Relaxed structures: amorphous Zr68Al32 oxide

A learned potential made each cell by melting and quenching, and DFT then relaxed it at 0 K.

A cell of the glass, with its volume free (Al12O66Zr24), relaxed in r2SCAN+rVV10:
102
Lattice="10.759 0 0 0 10.759 0 0 0 10.759" pbc="T T T"
O 5.924 7.807 -0.001
O 4.575 2.776 0.119
Zr 7.174 9.935 0.232
O 9.244 9.726 0.611
Al 4.119 1.134 0.844
O 5.106 5.653 1.02
O 5.249 10.481 0.959
O 3.45 8.417 1.075
O 0.189 6.88 1.204
Zr 9.008 2.288 1.336
O 7.587 3.923 1.347
Zr 9.297 5.523 1.28
O 7.485 0.878 1.374
O 1.12 9.574 1.385
Zr 5.664 3.805 1.634
Al 6.082 7.176 1.691
Al 10.321 10.197 1.879
O 2.884 0.68 2.088
O 7.795 6.684 2.087
O 7.019 9.044 2.25
O 5.046 1.897 2.329
O 10.155 3.793 2.349
O 10.045 0.992 2.654
Zr 2.909 9.496 2.714
Al 0.834 6.905 2.867
Al 8.339 8.126 3.012
Zr 6.382 0.34 3.061
O 5.179 7.25 3.226
O 9.82 9.095 3.213
O 2.117 5.776 3.324
O 7.901 2.073 3.432
O 2.487 3.284 3.361
O 10.137 6.128 3.469
O 5.396 4.298 3.602
O 1.531 8.28 3.646
O 4.692 9.937 3.647
Zr 3.46 1.677 3.774
Zr 0.725 4.138 3.816
Zr 3.997 5.848 4.263
Al 9.455 1.513 4.352
Al 0.439 9.396 4.52
O 1.826 10.632 4.462
O 7.943 7.69 4.695
O 7.273 10.155 4.655
O 5.419 1.523 4.752
O 0.188 2.452 4.822
Zr 6.934 3.267 4.87
O 8.268 4.711 5.002
Zr 5.716 8.381 5.026
O 10.19 0.05 5.252
O 3.755 7.674 5.358
Zr 9.35 6.246 5.511
O 5.771 6.233 5.645
O 3.023 1.806 5.739
O 0.406 5.184 5.662
O 10.363 8.261 5.684
O 8.417 2.019 5.772
Zr 8.692 9.421 5.873
O 3.409 4.899 6.003
Zr 1.168 1.218 6.239
O 4.849 9.7 6.365
O 5.957 3.349 6.626
Zr 4.695 0.943 6.67
O 7.086 8.715 7.034
Zr 1.655 5.095 7.23
Zr 5.199 5.103 7.164
O 1.275 2.966 7.328
Zr 3.357 8.485 7.312
O 6.558 0.884 7.395
Al 8.156 1.621 7.437
O 2.027 7.025 7.424
O 2.657 10.494 7.438
O 8.673 6.44 7.454
O 8.889 10.67 7.525
O 4.973 7.091 8.135
O 3.882 1.842 8.312
O 8.98 2.87 8.313
Al 7.075 10.179 8.267
O 0.618 0.822 8.394
O 0.123 4.873 8.593
O 6.692 5.242 8.672
Zr 7.041 7.354 8.741
O 3.748 4.733 8.783
Al 2.445 0.811 8.921
Zr 8.796 4.89 8.858
Zr 0.201 2.819 9.247
O 5.674 9.723 9.242
O 0.394 8.912 9.335
O 8.155 8.912 9.301
O 3.284 8.375 9.436
Al 3.629 3.122 9.458
Zr 9.838 10.403 9.456
O 7.804 0.549 9.592
O 2.06 2.489 9.926
Zr 4.099 6.457 10.077
O 3.27 0.136 10.303
O 8.502 6.281 10.268
O 2.284 6.204 10.531
Al 4.354 9.447 10.455
O 10.201 1.369 10.645
O 9.676 3.931 10.632
Zr 1.465 8.086 10.723

A cell of the glass, with its volume free (Al10O63Zr24), relaxed in r2SCAN+rVV10:
97
Lattice="10.5519 0 0 0 10.5519 0 0 0 10.5519" pbc="T T T"
Zr 5.906 7.804 0.043
Zr 8.52 1.998 0.089
O 9.8 8.523 0.074
O 6.531 1.572 0.232
O 8.869 4.017 0.205
O 10.162 5.944 0.499
O 4.352 9.162 0.588
O 0.001 2.192 0.84
O 1.6 4.087 0.773
O 9.051 0.286 1.034
Zr 5.429 3.355 1.025
O 1.773 9.099 0.998
Al 8.145 5.772 1.097
O 2.553 6.744 1.055
Zr 0.507 0.183 1.31
O 2.404 1.241 1.349
Al 8.434 9.161 1.311
Zr 0.55 7.433 1.434
O 6.714 4.746 1.718
Al 2.584 5.136 1.722
O 7.688 7.494 1.701
O 5.241 7.257 1.842
Zr 10.398 4.016 1.858
Zr 3.465 8.242 2.225
O 4 4.464 2.408
O 4.882 2.078 2.523
O 9.921 8.792 2.487
O 8.919 5.201 2.625
O 7.29 9.844 2.615
Al 3.451 1.089 2.732
O 1.126 5.489 2.792
O 7.81 2.491 2.89
Al 7.544 4.226 3.343
O 0.638 0.361 3.392
Zr 6.429 8.119 3.41
O 3.496 10.023 3.392
O 1.654 7.868 3.531
O 0.019 3.076 3.733
O 4.4 7.772 3.99
Zr 7.408 0.873 4.087
O 2.758 2.045 4.063
Al 1.068 1.768 4.313
Zr 4.362 3.532 4.257
O 6.082 4.628 4.424
Zr 10.518 9.132 4.431
Zr 1.215 6.031 4.831
O 5.776 1.786 4.876
O 8.472 4.471 4.947
O 6.275 9.679 4.861
O 2.713 4.652 5.062
O 7.161 7.271 5.058
O 8.943 10.173 5.122
Zr 3.338 8.958 5.3
Al 9.741 3.325 5.357
O 10.376 7.449 5.565
O 8.526 1.997 5.707
O 1.44 9.534 5.834
O 0.539 2.006 6.027
O 0.272 4.629 6.083
Zr 7.225 5.517 6.068
Al 4.905 1.368 6.321
O 4.001 2.909 6.3
O 2.225 7.124 6.294
O 4.306 10.296 6.446
O 4.673 7.641 6.458
Zr 6.333 8.756 6.643
Zr 1.943 3.574 6.869
Zr 9.275 0.658 7.033
Al 0.824 8.098 7.139
O 5.693 5.019 7.331
O 7.396 7.276 7.626
O 10.151 9.396 7.682
O 7.571 10.045 7.713
O 5.775 1.728 7.823
O 8.237 4.829 7.866
O 3.071 4.95 7.953
Zr 3.704 6.846 7.964
O 2.74 2.331 8.249
O 10.345 6.924 8.304
Zr 4.634 3.451 8.386
O 2.291 8.287 8.478
O 0.654 3.694 8.706
O 5.214 8.937 8.73
O 8.885 1.558 8.78
Al 6.721 5.441 8.832
Zr 8.827 8.34 8.835
Zr 9.85 5.081 9.049
Zr 5.985 0.27 9.27
O 5.12 6.366 9.429
O 4.094 0.74 9.623
O 6.222 3.927 9.646
O 1.242 0.441 9.809
Zr 2.87 9.771 9.792
O 7.718 6.409 9.988
Zr 1.954 2.431 10.119
O 3.838 3.389 10.326
O 7.348 9.277 10.27

A cell of the glass, with its volume free (Al12O66Zr24), relaxed in r2SCAN+rVV10:
102
Lattice="10.5988 0 0 0 10.5988 0 0 0 10.5988" pbc="T T T"
O 8.569 0.437 0.048
O 9.916 8.419 0.123
Al 4.277 1.24 0.29
O 7.049 4.865 0.339
O 4.961 6.683 0.275
O 2.364 7.874 0.53
Zr 1.377 1.68 0.815
Zr 4.962 4.626 0.798
O 5.46 2.466 0.89
O 1.044 3.796 0.87
O 7.294 8.924 0.927
Zr 7.432 1.838 1.048
O 9.565 5.904 1.035
O 0.419 10.509 0.991
O 4.783 9.066 1.122
O 3.095 5.494 1.204
O 3.204 0.804 1.644
Zr 9.114 9.725 1.584
Al 8.219 5.074 1.768
Zr 0.992 5.474 1.891
O 8.368 3.33 2.048
Zr 3.731 7.514 1.997
Al 6.248 9.009 2.333
O 8.52 0.91 2.529
O 0.702 2.046 2.76
O 5.407 4.597 2.83
O 5.703 0.017 2.947
O 5.603 7.462 2.908
O 1.827 7.018 3.222
Al 3.893 0.304 3.31
O 10.21 4.701 3.266
O 7.788 5.867 3.278
O 3.406 9.103 3.308
O 10.417 9.44 3.264
O 2.122 4.42 3.452
O 7.826 9.177 3.517
O 4.15 2.138 3.745
Zr 9.519 2.413 3.654
Al 5.46 3.241 3.953
Zr 1.576 9.049 4.182
Zr 2.204 2.538 4.294
O 2.325 0.41 4.364
O 6.898 2.257 4.36
Zr 6.056 6.308 4.483
Zr 6.832 0.146 4.69
Zr 9.297 5.75 4.725
Al 9.314 9.303 4.698
O 8.986 0.752 5.027
O 10.012 7.617 5.023
Zr 2.22 5.698 5.073
O 4.105 6.295 5.133
O 0.397 2.477 5.201
O 8.91 3.787 5.373
O 5.068 0.256 5.512
O 5.707 4.164 5.49
O 5.862 8.098 5.562
O 7.64 6.176 5.828
O 1.98 7.773 5.845
O 2.773 3.868 5.893
O 0.271 9.661 5.949
O 0.382 5.389 6.085
O 8.17 9.416 6.166
Zr 7.362 3.046 6.363
Al 0.28 7.866 6.701
Al 8.842 0.43 6.808
Zr 4.115 7.876 6.843
O 7.071 1.062 6.929
Zr 0.239 3.464 6.893
O 3.362 9.909 7.146
Zr 7.33 7.709 7.172
O 1.62 1.844 7.34
Zr 4.594 4.67 7.281
O 5.566 6.447 7.444
O 9.159 2.341 7.472
O 3.04 6.069 7.481
Zr 1.436 10.472 7.491
Zr 5.063 0.448 7.563
O 9.434 7.315 7.625
O 4.303 2.415 7.722
O 6.69 4.115 7.942
O 5.943 9.137 7.928
O 9.835 0.091 8.219
O 1.042 8.461 8.299
Al 2.711 2.659 8.529
O 1.515 4.003 8.502
O 3.891 8.001 8.951
O 9.351 4.728 9.113
Al 9.255 1.433 9.283
O 7.444 7.344 9.275
Al 7.668 4.189 9.391
O 4.201 4.624 9.369
O 1.909 0.196 9.457
Zr 2.964 6.313 9.609
Zr 9.402 6.836 9.644
O 5.125 0.224 9.715
O 7.865 2.518 9.786
O 0.02 2.333 9.897
Al 0.357 4.174 9.862
O 0.904 5.995 10.022
Zr 5.7 8.52 9.993
O 3.033 2.329 10.22
Zr 1.167 9.145 10.251

A cell of the glass, with its volume free (Al12O66Zr24), relaxed in r2SCAN+rVV10:
102
Lattice="10.7971 0 0 0 10.7971 0 0 0 10.7971" pbc="T T T"
Zr 9.783 2.578 0.045
O 10.586 9.708 0.048
O 0.147 5.869 0.174
Zr 6.531 0.728 0.346
O 7.702 2.348 0.34
O 5.41 4.015 0.335
Zr 0.626 7.864 0.357
Al 4.493 8.407 0.36
O 2.274 0.099 0.486
Al 2.133 1.952 0.503
O 7.136 5.84 0.73
O 0.883 3.29 0.957
O 2.811 8.365 0.998
Al 0.477 0.118 1.06
O 9.226 4.331 1.09
O 4.903 6.884 1.189
O 5.09 9.881 1.159
O 2.354 5.3 1.5
O 10.083 1.286 1.738
O 7.766 0.042 1.828
O 5.661 1.856 1.82
Zr 6.93 3.725 1.793
O 2.759 1.684 2.208
Zr 0.328 5.037 2.154
Al 6.413 6.643 2.26
Zr 3.056 10.207 2.289
O 0.878 7.325 2.409
Zr 3.095 6.826 2.574
O 6.935 8.192 2.728
O 1.085 10.505 2.72
Al 8.72 1.096 3.042
Zr 6.336 9.964 3.074
O 8.156 2.815 3.209
O 5.432 3.91 3.296
O 7.28 5.411 3.315
O 4.492 0.146 3.487
Zr 4.434 2.197 3.495
O 9.883 5.92 3.462
Zr 1.016 1.849 3.559
O 10.751 3.583 3.634
O 3.443 8.583 3.641
O 4.913 6.469 3.655
O 2.712 3.128 4.142
O 7.494 0.432 4.234
O 2.077 5.953 4.219
O 10.033 0.947 4.264
Zr 8.882 4.371 4.452
Al 5.861 5.214 4.584
Zr 0.111 7.34 4.703
O 9.661 8.846 4.89
Al 2.692 4.577 5.124
O 5.928 9.465 5.149
Zr 4.678 7.952 5.246
O 1.56 1.043 5.315
O 5.379 1.794 5.375
O 7.015 4.318 5.731
O 4.38 4.698 5.662
O 1.253 9.03 5.68
Zr 10.556 10.449 5.731
O 9.347 6.09 5.778
O 6.237 6.735 5.825
Zr 6.74 0.359 6.081
O 9.587 3.517 6.31
O 1.646 3.894 6.353
O 0.944 6.686 6.593
O 8.741 0.266 6.71
Al 1.898 2.162 6.673
Zr 5.488 3.322 6.764
O 3.667 7.975 6.914
Zr 7.849 6.632 7.071
Zr 0.002 4.986 7.238
O 3.542 1.989 7.379
O 7.009 2.031 7.417
O 0.441 1.52 7.543
Zr 1.838 8.349 7.544
Zr 9.014 2.106 7.741
O 5.372 10.343 7.666
O 7.672 8.526 7.845
O 10.767 9.704 8.047
Al 4.024 0.541 8.296
O 9.536 6.182 8.314
O 2.482 10.445 8.409
O 5.233 4.01 8.617
Al 6.185 9.132 8.658
Al 0.856 0.334 8.807
O 0.843 4.273 8.845
O 7.126 5.906 8.836
O 9.117 3.623 9.179
Zr 9.082 9.513 9.335
O 9.228 0.848 9.412
O 1.48 7.611 9.41
O 3.562 5.826 9.631
O 5.218 8.045 9.613
O 4.958 1.245 9.717
Al 4.691 2.977 9.913
O 7.145 10.003 9.859
Zr 5.485 5.775 10.025
Zr 8.866 5.72 10.22
O 0.68 1.383 10.261
O 3.006 3.021 10.261
Zr 2.014 4.866 10.269
O 9.254 7.738 10.422

A cell of the glass, with its volume free (Al10O63Zr24), relaxed in r2SCAN+rVV10:
97
Lattice="10.4278 0 0 0 10.4278 0 0 0 10.4278" pbc="T T T"
O 7.638 4.04 0.094
O 9.376 9.658 0.273
Zr 2.015 7.897 0.4
Al 5.668 8.759 0.439
O 8.273 1.626 0.453
O 4.187 9.794 0.548
Al 4.238 5.916 0.673
Al 6.833 2.597 0.756
O 2.879 1.845 0.902
Zr 9.264 7.661 0.863
O 0.322 1.783 1.188
O 3.755 4.203 1.441
O 5.904 5.672 1.387
O 1.581 9.778 1.39
O 10.016 4.105 1.631
O 3.377 7.102 1.803
O 0.637 7.379 1.771
Zr 1.66 3.371 1.949
O 6.43 8.374 1.946
Zr 9.346 0.449 1.978
O 8.233 6.373 1.997
Zr 3.229 0.373 2.392
O 6.528 2.85 2.452
Al 6.52 6.692 2.721
O 9.043 8.818 2.694
O 7.594 0.518 2.913
O 1.791 5.038 3.034
O 5.003 0.444 3.11
Zr 5.215 4.192 3.081
Zr 9.015 4.943 3.214
Al 7.326 9.173 3.334
O 2.177 1.968 3.417
Al 3.08 6.321 3.464
O 4.868 6.164 3.639
Zr 0.633 8.538 3.552
O 10.39 0.248 3.673
O 7.052 5.059 3.885
O 2.361 9.766 3.916
O 9.913 6.475 4.118
O 7.035 7.604 4.162
Zr 6.219 1.341 4.419
O 1.954 7.28 4.416
O 4.859 3.004 4.625
O 10.076 3.83 4.637
O 7.176 9.881 5.049
Zr 1.429 0.73 5.093
O 2.984 5.156 5.088
Zr 0.95 5.505 5.183
O 0.266 8.979 5.574
Zr 6.817 6.393 5.712
O 7.422 2.572 5.772
O 5.009 0.434 5.86
O 10.007 1.195 6.149
O 2.689 1.938 6.191
Zr 3.605 3.687 6.21
Zr 8.896 9.713 6.173
O 8.33 4.945 6.463
O 5.327 5.061 6.515
Zr 9.586 3.142 6.576
O 8.218 7.65 6.587
O 2.331 10.045 6.7
O 1.05 4.079 6.775
O 5.557 7.753 6.804
Al 5.853 9.571 6.796
O 0.337 6.559 7.008
Al 3.715 0.759 7.167
Zr 6.682 3.534 7.405
Zr 1.27 8.532 7.444
O 7.379 10.263 7.499
O 4.926 2.592 7.611
O 2.727 7.079 7.627
O 9.748 9.37 8.028
O 3.224 4.503 8.086
Zr 4.552 6.386 8.128
Zr 8.885 6.426 8.069
O 4.752 10.042 8.139
O 8.246 2.502 8.302
O 6.943 5.551 8.311
Zr 1.402 5.371 8.587
O 9.831 4.609 8.695
O 3.162 1.337 8.931
Zr 8.448 0.295 9.14
O 10.362 1.466 9.122
O 1.835 9.277 9.286
O 0.319 7.038 9.621
Al 4.94 0.415 9.684
O 5.064 4.823 9.69
Zr 3.714 3.221 9.767
O 8.007 6.943 9.897
O 2.852 6.177 9.961
O 5.212 7.293 9.957
O 6.6 10.024 10.036
Zr 1.519 0.701 10.109
O 1.543 3.738 10.086
Zr 9.633 3.183 10.188
Al 6.759 5.57 10.152
O 5.433 2.052 10.266

A cell of the glass, with its volume free (Al12O66Zr24), relaxed in r2SCAN+rVV10:
102
Lattice="10.6504 0 0 0 10.6504 0 0 0 10.6504" pbc="T T T"
O 1.052 1.705 0.018
O 4.494 1.493 0.1
O 2.579 6.475 0.146
Zr 1.749 8.318 0.39
O 8.628 8.857 0.487
O 8.648 5.892 0.636
Al 6.844 8.737 0.634
O 3.459 9.537 0.58
Zr 2.715 0.924 0.833
Zr 7.561 4.056 0.813
Zr 9.985 10.649 1.067
Zr 6.038 0.981 1.479
Zr 2.492 4.749 1.573
O 0.449 7.585 1.703
O 0.452 4.621 1.753
O 1.28 10.17 1.782
O 4.34 5.81 1.854
O 2.658 2.724 2.133
O 6.287 2.986 2.085
O 6.303 9.513 2.135
O 10.114 1.619 2.209
Zr 9.791 6.304 2.346
O 4.325 0.827 2.517
Al 10.462 3.228 2.651
O 8.787 3.97 2.75
O 9.545 9.882 2.983
O 7.241 1.051 3.348
O 8.324 7.157 3.311
Al 0.627 10.114 3.515
O 2.382 5.529 3.599
Al 5.683 9.123 3.691
O 6.426 5.03 3.77
Zr 4.418 5.767 3.847
Zr 3.427 1.943 3.938
Zr 7.32 3.073 3.918
O 5.585 7.425 3.973
O 0.822 3.184 4.129
O 1.931 0.556 4.227
O 1.247 8.584 4.235
O 10.518 6.076 4.445
Al 7.121 6.564 4.366
O 3.991 3.847 4.487
O 4.368 9.91 4.555
Zr 8.486 10.647 4.652
O 6.755 9.487 5.025
O 8.992 2.054 5.13
O 10.467 10.625 5.135
O 5.217 1.899 5.387
Zr 1.224 4.874 5.362
Zr 2.708 9.253 5.501
Zr 0.546 1.734 5.648
Zr -0.001 7.782 5.661
O 7.431 3.845 5.777
O 8.984 8.756 5.8
O 3.383 7.457 5.921
O 2.584 2.266 6.04
O 7.437 6.643 6.135
Zr 5.488 0.125 6.241
O 5.217 5.585 6.252
O 10.64 3.579 6.511
Zr 4.269 3.672 6.563
Al 8.876 3.296 6.652
O 7.471 0.225 6.757
O 2.652 4.926 6.875
Al 6.912 5.066 6.941
O 0.643 6.373 6.94
O 1.103 9.094 6.902
O 3.444 10.556 6.891
Al 4.541 6.973 7.157
Zr 7.595 8.48 7.185
O 5.475 8.492 7.57
Al 2.737 1.337 7.73
O 0.938 1.088 7.766
O 8.492 4.746 7.778
O 8.915 2.094 7.937
O 5.888 3.839 7.887
O 5.503 0.53 8.311
O 3.63 2.705 8.281
Al 1.443 9.834 8.49
Zr 1.948 6.07 8.612
O 8.605 9.666 8.563
O 4.092 6.239 8.713
O 8.432 7.267 8.669
Zr 7.603 0.791 8.829
O 2.561 8.4 8.971
O 0.687 4.505 9.131
O 2.772 0.26 9.246
Zr 10.489 2.45 9.304
Zr 9.477 5.543 9.359
Zr 4.522 9.608 9.427
O 0.192 7.139 9.588
Al 9.474 8.478 9.601
Zr 5.052 3.198 9.683
O 0.326 9.589 9.925
O 9.159 1.028 10.222
O 9.159 3.672 10.258
O 6.86 2.309 10.354
O 6.403 10.253 10.413
O 6.062 4.952 10.479
O 5.511 7.778 10.543
O 3.592 4.266 10.554
Al 4.605 6.137 10.586
